Relaxed point defects in Fe2SiV (Ama2)

Each is one defect in a periodic cell, named by the atoms that it adds and removes. Nearby atoms may have rearranged, and its site needn't be the most stable one. Unless it was free, the lattice is the bulk crystal's, which may come from another functional.

One Fe vacancy (Fe35Si18V18, net moment 59.9 μB), relaxed in r2SCAN:
71
Lattice="-4.5789 6.4355 -6.393 0 -9.6533 -3.1965 -9.1578 3.2178 3.1965" pbc="T T T"
Si -5.798 -1.521 -7.988
V -8.033 -2.422 -7.232
V -5.734 2.416 -7.228
Fe -2.292 -6.403 -6.385
Fe -11.443 -0.011 -6.391
Fe -9.159 -0.01 -6.386
Fe -6.879 0.017 -6.37
Fe -4.589 0.015 -6.375
Fe -3.423 -3.914 -5.699
Fe -5.73 -2.398 -5.613
Fe -7.969 2.411 -5.579
Fe -3.441 2.462 -5.555
Fe -10.275 4.008 -5.58
Fe -5.721 4.016 -5.587
Si -5.719 -4.756 -4.803
Si -8.001 -1.669 -4.766
Si -12.59 -1.596 -4.799
Si -3.441 -1.637 -4.828
Si -5.721 1.646 -4.764
Si -10.209 1.675 -4.767
Si -8.014 4.782 -4.794
Si -12.593 4.782 -4.723
V -12.588 1.014 -4.225
V -3.439 -5.6 -4.067
V -5.738 5.669 -4.061
V -1.158 -7.249 -4.031
V -10.28 -0.792 -4.029
V -5.725 -0.807 -4.011
V -7.986 0.743 -4.005
V -3.438 0.795 -4.037
V -10.294 5.632 -4.029
V -12.598 7.244 -4.021
Fe -6.87 -3.252 -3.154
Fe -9.159 -3.24 -3.158
Fe -4.58 -3.202 -3.203
Fe -2.294 -3.21 -3.214
Fe -11.432 3.228 -3.175
Fe -9.144 3.236 -3.168
Fe -6.861 3.223 -3.19
Fe -4.573 3.252 -3.202
Fe -3.484 -7.213 -2.416
Fe -5.721 -5.649 -2.402
Fe -1.181 -5.627 -2.405
Fe -3.454 -0.805 -2.405
Fe -10.299 0.794 -2.4
Fe -5.723 0.774 -2.37
Fe -8.012 5.64 -2.389
Fe -10.299 7.233 -2.391
Fe -8.01 -0.874 -2.293
Si -8.014 -4.922 -1.581
Si -3.43 -4.866 -1.603
Si -10.25 -1.58 -1.564
Si -5.775 -1.603 -1.551
Si -1.157 -1.574 -1.587
Si -8.017 1.541 -1.596
Si -3.452 1.579 -1.598
Si -10.307 4.879 -1.577
V -5.736 2.433 -0.854
V -5.709 -4.044 -0.816
V -3.437 -2.432 -0.839
V -10.308 2.418 -0.839
V -8.006 4.009 -0.839
V -8.015 -2.621 -0.624
Fe -9.16 -0.019 0.031
Fe -6.873 -0.02 0.033
Fe -4.583 -0.008 -0.001
Fe -2.298 0.005 -0.007
Fe -0.012 -0.006 -0.002
Fe -8.013 2.39 0.773
Fe -10.316 4 0.794
Si -5.731 1.644 1.6
